Relaxed surfaces of TiSiGe (Cmcm)

Miller indices refer to the conventional cell with roughly a = 3.7 Å, b = 14.0 Å, c = 3.6 Å. A slab's termination, or an adsorbate's site, needn't be the most stable one. Unless it was free, the lattice is the bulk crystal's, which may come from another functional.

A (021) slab (6 Ge, 6 Si and 6 Ti atoms), relaxed in r2SCAN:
18
Lattice="3.6022 0 0 1.8011 7.843 0 0 0 23.4625" pbc="T T F"
Ge 3.602 1.798 7.442
Si 3.602 5.272 7.46
Ti 1.801 6.93 8.418
Ti 1.801 3.737 8.743
Ge 1.801 1.048 9.09
Si 3.602 5.536 9.742
Si 3.602 3.313 10.563
Ge 3.602 0.126 10.899
Ti 1.801 5.29 11.591
Ti 1.801 1.97 11.872
Ge 3.602 7.134 12.563
Si 3.602 3.947 12.899
Si 3.602 1.725 13.72
Ge 1.801 6.212 14.372
Ti 1.801 3.523 14.72
Ti 1.801 0.33 15.045
Si 3.602 1.988 16.003
Ge 3.602 5.463 16.021

A (021) slab with H added as an adsorbate (12 Ge, 1 H, 12 Si and 12 Ti atoms), relaxed in r2SCAN with the first 18 atoms held:
37
Lattice="7.2043 0 0 1.8011 7.843 0 0 0 23.4625" pbc="T T F"
Ge 3.602 1.798 6.192
Ge 7.204 1.798 6.192
Si 3.602 5.272 6.21
Si 7.204 5.272 6.21
Ti 1.801 6.93 7.168
Ti 5.403 6.93 7.168
Ti 1.801 3.737 7.493
Ti 5.403 3.737 7.493
Ge 1.801 1.048 7.84
Ge 5.403 1.048 7.84
Si 3.602 5.536 8.492
Si 7.204 5.536 8.492
Si 3.602 3.313 9.313
Si 7.204 3.313 9.313
Ge 3.602 0.126 9.649
Ge 7.204 0.126 9.649
Ti 1.801 5.29 10.341
Ti 5.403 5.29 10.341
Ti 1.797 1.981 10.63
Ti 5.406 1.981 10.629
Ge 3.594 7.14 11.305
Ge 7.213 7.14 11.309
Si 7.205 3.941 11.64
Si 3.6 3.94 11.661
Si 3.604 1.731 12.489
Si 7.201 1.727 12.486
Ge 1.804 6.223 13.128
Ge 5.403 6.214 13.057
Ti 1.759 3.542 13.503
Ti 5.444 3.545 13.504
Ti 1.821 0.332 13.747
Ti 5.381 0.325 13.762
Ge 7.177 5.509 14.748
Si 7.202 1.968 14.771
Si 3.597 2.237 14.786
Ge 3.637 5.532 14.764
H 3.595 0.64 15.015

A (021) slab with H added as an adsorbate (12 Ge, 1 H, 12 Si and 12 Ti atoms), relaxed in r2SCAN with the first 18 atoms held:
37
Lattice="7.2043 0 0 1.8011 7.843 0 0 0 23.4625" pbc="T T F"
Ge 3.602 1.798 6.192
Ge 7.204 1.798 6.192
Si 3.602 5.272 6.21
Si 7.204 5.272 6.21
Ti 1.801 6.93 7.168
Ti 5.403 6.93 7.168
Ti 1.801 3.737 7.493
Ti 5.403 3.737 7.493
Ge 1.801 1.048 7.84
Ge 5.403 1.048 7.84
Si 3.602 5.536 8.492
Si 7.204 5.536 8.492
Si 3.602 3.313 9.313
Si 7.204 3.313 9.313
Ge 3.602 0.126 9.649
Ge 7.204 0.126 9.649
Ti 1.801 5.29 10.341
Ti 5.403 5.29 10.341
Ti 1.802 1.97 10.637
Ti 5.401 1.974 10.636
Ge 3.605 7.137 11.298
Ge 7.203 7.144 11.289
Si 3.602 3.908 11.635
Si 7.205 3.918 11.646
Si 3.601 1.716 12.487
Si 7.204 1.711 12.485
Ge 1.778 6.228 13.057
Ge 5.429 6.226 13.07
Ti 1.793 3.528 13.506
Ti 5.412 3.524 13.502
Ti 1.79 0.318 13.775
Ti 5.409 0.319 13.782
Ge 3.6 5.275 14.584
Ge 7.214 5.456 14.745
Si 3.595 1.931 14.773
Si 7.206 1.987 14.771
H 3.59 6.611 15.47

A (021) slab with H added as an adsorbate (12 Ge, 1 H, 12 Si and 12 Ti atoms), relaxed in r2SCAN with the first 18 atoms held:
37
Lattice="7.2043 0 0 1.8011 7.843 0 0 0 23.4625" pbc="T T F"
Ge 3.602 1.798 6.192
Ge 7.204 1.798 6.192
Si 3.602 5.272 6.21
Si 7.204 5.272 6.21
Ti 1.801 6.93 7.168
Ti 5.403 6.93 7.168
Ti 1.801 3.737 7.493
Ti 5.403 3.737 7.493
Ge 1.801 1.048 7.84
Ge 5.403 1.048 7.84
Si 3.602 5.536 8.492
Si 7.204 5.536 8.492
Si 3.602 3.313 9.313
Si 7.204 3.313 9.313
Ge 3.602 0.126 9.649
Ge 7.204 0.126 9.649
Ti 1.801 5.29 10.341
Ti 5.403 5.29 10.341
Ti 1.804 1.962 10.624
Ti 5.4 1.973 10.609
Ge 3.603 7.135 11.319
Ge 7.205 7.126 11.35
Si 3.603 3.907 11.608
Si 7.203 3.937 11.613
Si 7.186 1.694 12.445
Si 3.621 1.728 12.49
Ge 1.847 6.226 13.199
Ge 5.357 6.234 13.197
Ti 1.745 3.521 13.423
Ti 5.458 3.526 13.422
Ti 1.808 0.427 13.74
Ti 5.394 0.352 13.816
Si 7.197 2.01 14.727
Ge 3.6 4.889 14.701
Ge 7.2 5.431 14.744
Si 3.605 2.1 14.776
H 3.604 5.65 16.041

A (131) slab (8 Ge, 8 Si and 8 Ti atoms), relaxed in r2SCAN:
24
Lattice="5.1178 0 0 1.3148 7.939 0 0 0 21.8" pbc="T T F"
Ge 0.559 0.862 7.316
Ge 3.124 0.92 7.307
Si 3.194 5.761 7.26
Ti 4.38 3.349 7.625
Si 1.838 3.883 7.592
Ti 5.745 6.298 7.793
Si 5.724 4.517 9.62
Ti 1.862 2.109 9.676
Ge 1.87 7.624 9.729
Ge 4.42 7.603 9.69
Ti 3.133 5.123 9.872
Si 4.415 2.554 9.98
Si 3.144 3.427 11.82
Ti 4.426 0.859 11.928
Ti 5.697 3.873 12.124
Ge 1.886 6.296 12.071
Ge 4.454 6.318 12.11
Si 1.835 1.464 12.18
Ti 3.129 7.622 14.007
Si 0.603 2.098 14.208
Ti 3.179 2.633 14.175
Si 4.365 0.22 14.54
Ge 1.883 5.119 14.484
Ge 4.435 5.061 14.493

A (131) slab with H added as an adsorbate (16 Ge, 1 H, 16 Si and 16 Ti atoms), relaxed in r2SCAN with the first 24 atoms held:
49
Lattice="-3.803 7.939 0 -6.4326 -7.939 0 0 0 21.8" pbc="T T F"
Si -8.357 -2.178 6.01
Si -3.239 -2.178 6.01
Ge -5.874 -7.077 6.066
Ge -7.112 0.92 6.057
Ge -4.559 0.862 6.066
Ge -1.994 0.92 6.057
Si -4.594 -4.056 6.342
Si -3.28 3.883 6.342
Ti -7.17 -4.59 6.375
Ti -5.856 3.349 6.375
Ti -5.806 -1.641 6.543
Ti -4.491 6.298 6.543
Si -5.827 -3.422 8.37
Ge -7.131 -0.336 8.44
Ge -2.013 -0.336 8.44
Ti -8.373 2.109 8.426
Ti -3.255 2.109 8.426
Si -4.512 4.517 8.37
Ge -9.68 -0.315 8.479
Ge -4.563 -0.315 8.479
Ti -8.418 -2.816 8.622
Ti -3.3 -2.816 8.622
Si -7.135 -5.385 8.73
Si -5.82 2.554 8.73
Si -7.099 3.434 10.592
Si -1.978 3.434 10.601
Ti -0.683 0.833 10.693
Ti -5.803 0.862 10.674
Ge -7.083 -1.624 10.812
Ge -1.968 -1.639 10.788
Ge -3.215 6.289 10.823
Ti -5.87 -4.057 10.898
Ge -4.537 -1.654 10.851
Si -8.394 1.465 10.884
Si -3.275 1.467 10.9
Ti -4.553 3.886 10.907
Ti -8.357 -0.252 12.704
Ti -3.237 -0.278 12.705
Si -5.827 -5.916 12.926
Si -4.521 1.965 12.961
Ti -7.063 2.56 12.95
Ti -1.97 2.594 12.972
Ge -7.438 -2.78 13.175
Ge -2.307 -2.764 13.153
Si -5.852 0.09 13.288
Si -0.783 0.175 13.277
Ge -5.146 -3.621 13.6
Ge -3.895 4.235 13.661
H -3.463 7.166 13.882

A (131) slab with H added as an adsorbate (16 Ge, 1 H, 16 Si and 16 Ti atoms), relaxed in r2SCAN with the first 24 atoms held:
49
Lattice="-3.803 7.939 0 -6.4326 -7.939 0 0 0 21.8" pbc="T T F"
Si -8.357 -2.178 6.01
Si -3.239 -2.178 6.01
Ge -5.874 -7.077 6.066
Ge -7.112 0.92 6.057
Ge -4.559 0.862 6.066
Ge -1.994 0.92 6.057
Si -4.594 -4.056 6.342
Si -3.28 3.883 6.342
Ti -7.17 -4.59 6.375
Ti -5.856 3.349 6.375
Ti -5.806 -1.641 6.543
Ti -4.491 6.298 6.543
Si -5.827 -3.422 8.37
Ge -7.131 -0.336 8.44
Ge -2.013 -0.336 8.44
Ti -8.373 2.109 8.426
Ti -3.255 2.109 8.426
Si -4.512 4.517 8.37
Ge -9.68 -0.315 8.479
Ge -4.563 -0.315 8.479
Ti -8.418 -2.816 8.622
Ti -3.3 -2.816 8.622
Si -7.135 -5.385 8.73
Si -5.82 2.554 8.73
Si -7.092 3.423 10.57
Si -1.969 3.429 10.572
Ti -5.806 0.857 10.688
Ti -0.7 0.857 10.667
Ge -7.105 -1.626 10.846
Ge -4.561 -1.634 10.817
Ge -1.999 -1.625 10.821
Ge -3.241 6.292 10.823
Ti -5.847 -4.062 10.874
Si -8.404 1.461 10.949
Si -3.287 1.479 10.934
Ti -4.544 3.883 10.864
Ti -8.378 -0.338 12.763
Ti -3.262 -0.303 12.766
Ti -7.069 2.649 12.937
Ti -1.956 2.637 12.928
Si -5.84 -5.849 12.966
Si -4.527 2.137 12.956
Ge -7.11 -2.858 13.227
Ge -4.532 -2.789 13.232
Si -0.704 0.069 13.175
Ge -5.777 5.049 13.233
Si -5.861 0.255 13.308
Ge -3.226 5.057 13.255
H -2.013 0.896 13.877

A (131) slab with H added as an adsorbate (16 Ge, 1 H, 16 Si and 16 Ti atoms), relaxed in r2SCAN with the first 24 atoms held:
49
Lattice="-3.803 7.939 0 -6.4326 -7.939 0 0 0 21.8" pbc="T T F"
Si -8.357 -2.178 6.01
Si -3.239 -2.178 6.01
Ge -5.874 -7.077 6.066
Ge -7.112 0.92 6.057
Ge -4.559 0.862 6.066
Ge -1.994 0.92 6.057
Si -4.594 -4.056 6.342
Si -3.28 3.883 6.342
Ti -7.17 -4.59 6.375
Ti -5.856 3.349 6.375
Ti -5.806 -1.641 6.543
Ti -4.491 6.298 6.543
Si -5.827 -3.422 8.37
Ge -7.131 -0.336 8.44
Ge -2.013 -0.336 8.44
Ti -8.373 2.109 8.426
Ti -3.255 2.109 8.426
Si -4.512 4.517 8.37
Ge -9.68 -0.315 8.479
Ge -4.563 -0.315 8.479
Ti -8.418 -2.816 8.622
Ti -3.3 -2.816 8.622
Si -7.135 -5.385 8.73
Si -5.82 2.554 8.73
Si -7.078 3.427 10.577
Si -1.971 3.402 10.564
Ti -5.813 0.86 10.679
Ti -0.683 0.854 10.68
Ge -3.232 6.35 10.742
Ge -4.562 -1.648 10.817
Ge -1.986 -1.611 10.822
Ti -5.859 -4.067 10.875
Ge -7.116 -1.64 10.866
Si -8.397 1.47 10.935
Si -3.289 1.458 10.925
Ti -4.513 3.901 10.968
Ti -8.434 -0.336 12.747
Ti -3.306 -0.328 12.758
Ti -7.065 2.642 12.939
Ti -1.934 2.585 12.91
Si -5.828 -5.858 12.964
Si -4.517 2.055 12.965
Ge -5.857 5.126 13.131
Ge -7.139 -2.924 13.189
Ge -4.587 -2.834 13.256
Si -5.891 0.2 13.288
Si -0.744 0.183 13.286
Ge -3.233 5.118 13.342
H -3.467 4.786 14.849

A (131) slab (16 Ge, 16 Si and 16 Ti atoms), relaxed in r2SCAN with the first 24 atoms held:
48
Lattice="-3.803 7.939 0 -6.4326 -7.939 0 0 0 21.8" pbc="T T F"
Si -8.357 -2.178 6.01
Si -3.239 -2.178 6.01
Ge -5.874 -7.077 6.066
Ge -7.112 0.92 6.057
Ge -4.559 0.862 6.066
Ge -1.994 0.92 6.057
Si -4.594 -4.056 6.342
Si -3.28 3.883 6.342
Ti -7.17 -4.59 6.375
Ti -5.856 3.349 6.375
Ti -5.806 -1.641 6.543
Ti -4.491 6.298 6.543
Si -5.827 -3.422 8.37
Ge -7.131 -0.336 8.44
Ge -2.013 -0.336 8.44
Ti -8.373 2.109 8.426
Ti -3.255 2.109 8.426
Si -4.512 4.517 8.37
Ge -9.68 -0.315 8.479
Ge -4.563 -0.315 8.479
Ti -8.418 -2.816 8.622
Ti -3.3 -2.816 8.622
Si -7.135 -5.385 8.73
Si -5.82 2.554 8.73
Si -7.098 3.427 10.59
Si -1.98 3.427 10.591
Ti -5.813 0.86 10.677
Ti -0.697 0.86 10.678
Ge -7.081 -1.629 10.8
Ge -1.965 -1.628 10.801
Ti -5.864 -4.058 10.903
Ge -4.534 -1.645 10.855
Si -8.4 1.46 10.895
Si -3.283 1.46 10.896
Ti -4.549 3.882 10.903
Ge -3.219 6.296 10.856
Ti -8.338 -0.276 12.722
Ti -3.223 -0.278 12.723
Ti -7.063 2.548 12.948
Ti -1.942 2.548 12.948
Si -5.819 -5.951 12.963
Si -4.502 1.99 12.965
Ge -7.416 -2.793 13.165
Ge -2.298 -2.795 13.167
Si -5.824 0.114 13.3
Si -0.706 0.114 13.3
Ge -5.149 -3.653 13.618
Ge -3.828 4.291 13.609

A (041) slab (8 Ge, 8 Si and 8 Ti atoms), relaxed in r2SCAN:
24
Lattice="3.6022 0 0 1.8011 10.058 0 0 0 24.5977" pbc="T T F"
Si 3.602 3.754 7.517
Ge 3.602 9.491 7.956
Ti 1.801 1.993 8.334
Ge 1.801 7.852 8.797
Ti 1.801 5.038 8.982
Si 3.602 0.847 9.756
Si 3.602 3.29 9.795
Ge 3.602 6.624 10.326
Ti 3.602 9.295 10.729
Ti 1.801 2.478 11.448
Ge 1.801 5.242 11.63
Si 3.602 0.732 12.185
Si 1.801 8.418 12.413
Ge 3.602 3.907 12.968
Ti 3.602 6.671 13.15
Ti 3.602 9.912 13.868
Ge 1.801 2.525 14.271
Si 1.801 5.859 14.803
Si 1.801 8.303 14.842
Ti 3.602 4.111 15.616
Ge 3.602 1.297 15.801
Ti 3.602 7.156 16.264
Ge 3.602 9.716 16.642
Si 1.801 5.396 17.08

A (041) slab with H added as an adsorbate (16 Ge, 1 H, 16 Si and 16 Ti atoms), relaxed in r2SCAN with the first 24 atoms held:
49
Lattice="7.2043 0 0 1.8011 10.058 0 0 0 24.5977" pbc="T T F"
Si 3.602 3.754 6.267
Si 7.204 3.754 6.267
Ge 3.602 9.491 6.706
Ge 7.204 9.491 6.706
Ti 1.801 1.993 7.084
Ti 5.403 1.993 7.084
Ge 1.801 7.852 7.547
Ge 5.403 7.852 7.547
Ti 1.801 5.038 7.732
Ti 5.403 5.038 7.732
Si 3.602 0.847 8.506
Si 7.204 0.847 8.506
Si 3.602 3.29 8.545
Si 7.204 3.29 8.545
Ge 3.602 6.624 9.076
Ge 7.204 6.624 9.076
Ti 3.602 9.295 9.479
Ti 7.204 9.295 9.479
Ti 1.801 2.478 10.198
Ti 5.403 2.478 10.198
Ge 1.801 5.242 10.38
Ge 5.403 5.242 10.38
Si 3.602 0.732 10.935
Si 7.204 0.732 10.935
Si 5.404 8.413 11.144
Si 1.802 8.415 11.161
Ge 3.604 3.905 11.717
Ge 7.203 3.907 11.715
Ti 3.605 6.679 11.908
Ti 7.202 6.679 11.907
Ti 3.602 9.918 12.622
Ti 7.204 9.918 12.621
Ge 1.798 2.517 13.002
Ge 5.408 2.521 13.021
Si 1.8 5.863 13.565
Si 5.403 5.855 13.562
Si 1.8 8.306 13.595
Si 5.404 8.309 13.563
Ti 3.602 4.121 14.341
Ti 7.204 4.119 14.343
Ge 3.605 1.322 14.552
Ge 7.205 1.318 14.582
Ti 3.641 7.185 15.011
Ti 7.165 7.184 15.01
Ge 3.613 9.74 15.403
Ge 7.195 9.738 15.403
H 1.799 4.026 15.71
Si 5.402 5.409 15.849
Si 1.8 5.615 15.915

A (041) slab with H added as an adsorbate (16 Ge, 1 H, 16 Si and 16 Ti atoms), relaxed in r2SCAN with the first 24 atoms held:
49
Lattice="7.2043 0 0 1.8011 10.058 0 0 0 24.5977" pbc="T T F"
Si 3.602 3.754 6.267
Si 7.204 3.754 6.267
Ge 3.602 9.491 6.706
Ge 7.204 9.491 6.706
Ti 1.801 1.993 7.084
Ti 5.403 1.993 7.084
Ge 1.801 7.852 7.547
Ge 5.403 7.852 7.547
Ti 1.801 5.038 7.732
Ti 5.403 5.038 7.732
Si 3.602 0.847 8.506
Si 7.204 0.847 8.506
Si 3.602 3.29 8.545
Si 7.204 3.29 8.545
Ge 3.602 6.624 9.076
Ge 7.204 6.624 9.076
Ti 3.602 9.295 9.479
Ti 7.204 9.295 9.479
Ti 1.801 2.478 10.198
Ti 5.403 2.478 10.198
Ge 1.801 5.242 10.38
Ge 5.403 5.242 10.38
Si 3.602 0.732 10.935
Si 7.204 0.732 10.935
Si 1.801 8.411 11.123
Si 5.404 8.422 11.177
Ge 3.603 3.908 11.721
Ge 7.204 3.899 11.708
Ti 3.593 6.683 11.9
Ti 7.214 6.677 11.904
Ti 3.588 9.928 12.627
Ti 7.218 9.929 12.626
Ge 1.814 2.537 13.009
Ge 5.395 2.539 13.009
Si 1.802 8.245 13.533
Si 1.806 5.839 13.557
Si 5.399 5.894 13.555
Si 5.403 8.351 13.626
Ti 7.197 4.14 14.342
Ti 3.61 4.127 14.369
Ge 7.207 1.086 14.459
Ge 3.606 1.348 14.676
Ti 3.603 7.16 15.019
Ti 7.204 7.164 15.013
H 7.203 2.459 15.395
Ge 3.661 9.711 15.468
Ge 7.153 9.714 15.467
Si 1.796 5.409 15.842
Si 5.409 5.41 15.831

A (041) slab with H added as an adsorbate (16 Ge, 1 H, 16 Si and 16 Ti atoms), relaxed in r2SCAN with the first 24 atoms held:
49
Lattice="7.2043 0 0 1.8011 10.058 0 0 0 24.5977" pbc="T T F"
Si 3.602 3.754 6.267
Si 7.204 3.754 6.267
Ge 3.602 9.491 6.706
Ge 7.204 9.491 6.706
Ti 1.801 1.993 7.084
Ti 5.403 1.993 7.084
Ge 1.801 7.852 7.547
Ge 5.403 7.852 7.547
Ti 1.801 5.038 7.732
Ti 5.403 5.038 7.732
Si 3.602 0.847 8.506
Si 7.204 0.847 8.506
Si 3.602 3.29 8.545
Si 7.204 3.29 8.545
Ge 3.602 6.624 9.076
Ge 7.204 6.624 9.076
Ti 3.602 9.295 9.479
Ti 7.204 9.295 9.479
Ti 1.801 2.478 10.198
Ti 5.403 2.478 10.198
Ge 1.801 5.242 10.38
Ge 5.403 5.242 10.38
Si 3.602 0.732 10.935
Si 7.204 0.732 10.935
Si 1.797 8.418 11.145
Si 5.408 8.419 11.147
Ge 3.606 3.914 11.718
Ge 7.2 3.908 11.714
Ti 3.604 6.681 11.911
Ti 7.204 6.672 11.891
Ti 3.602 9.915 12.6
Ti 7.204 9.943 12.709
Ge 1.802 2.527 13.001
Ge 5.404 2.539 13.045
Si 1.796 5.848 13.562
Si 5.41 5.852 13.565
Si 1.83 8.264 13.554
Si 5.376 8.268 13.557
Ti 3.6 4.124 14.362
Ti 7.208 4.11 14.356
Ge 3.567 1.279 14.471
Ge 7.238 1.285 14.482
Ti 3.602 7.155 15.036
Ti 7.206 7.194 15.035
Ge 3.597 9.719 15.386
Ge 7.213 9.711 15.561
Si 1.789 5.407 15.843
Si 5.417 5.406 15.843
H 5.389 0.7 16.704
